Relaxed surfaces of TiNI (Pmmn)

Miller indices refer to the conventional cell with roughly a = 3.5 Å, b = 3.9 Å, c = 8.9 Å. A slab's termination, or an adsorbate's site, needn't be the most stable one. Unless it was free, the lattice is the bulk crystal's, which may come from another functional.

A (001) slab (2 I, 2 N and 2 Ti atoms), relaxed in r2SCAN+rVV10:
6
Lattice="3.521 0 0 0 3.9281 0 0 0 20.485" pbc="T T F"
I 2.641 0.982 7.35
Ti 0.88 0.982 9.541
N 0.88 2.946 9.934
N 2.641 0.982 10.551
Ti 2.641 2.946 10.944
I 0.88 2.946 13.135

A (001) slab with H added as an adsorbate (1 H, 8 I, 8 N and 8 Ti atoms), relaxed in r2SCAN+rVV10 with the first 12 atoms held:
25
Lattice="0 7.8563 0 -7.042 -3.9281 0 0 0 20.485" pbc="T T F"
I -4.401 0.982 6.1
I -0.88 0.982 6.1
I -4.401 4.91 6.1
I -0.88 4.91 6.1
Ti -6.162 -2.946 8.291
Ti -6.162 0.982 8.291
Ti -2.641 0.982 8.291
Ti -2.641 4.91 8.291
N -6.162 -0.982 8.684
N -2.641 -0.982 8.684
N -6.162 2.946 8.684
N -2.641 2.946 8.684
N -4.401 0.982 9.322
N -0.88 0.982 9.302
N -4.401 4.91 9.322
N -0.88 4.91 9.302
Ti -4.401 -0.982 9.586
Ti -0.918 2.946 9.634
Ti -0.843 6.874 9.634
Ti -4.401 2.946 9.666
H -4.401 -0.982 11.893
I -6.165 2.946 11.886
I -2.637 2.946 11.886
I -6.272 -0.982 12.049
I -2.531 -0.982 12.049

A (001) slab with H added as an adsorbate (1 H, 8 I, 8 N and 8 Ti atoms), relaxed in r2SCAN+rVV10 with the first 12 atoms held:
25
Lattice="0 7.8563 0 -7.042 -3.9281 0 0 0 20.485" pbc="T T F"
I -4.401 0.982 6.1
I -0.88 0.982 6.1
I -4.401 4.91 6.1
I -0.88 4.91 6.1
Ti -6.162 -2.946 8.291
Ti -6.162 0.982 8.291
Ti -2.641 0.982 8.291
Ti -2.641 4.91 8.291
N -6.162 -0.982 8.684
N -2.641 -0.982 8.684
N -6.162 2.946 8.684
N -2.641 2.946 8.684
N -4.401 0.982 9.315
N -0.865 0.982 9.258
N -0.896 4.91 9.258
N -4.401 4.91 9.46
Ti -4.401 -0.891 9.675
Ti -4.401 2.855 9.675
Ti -0.88 2.946 9.665
Ti -0.88 6.874 9.665
H -4.401 4.91 10.5
I -6.168 -0.96 11.883
I -2.635 -0.96 11.883
I -6.168 2.924 11.883
I -2.635 2.924 11.883
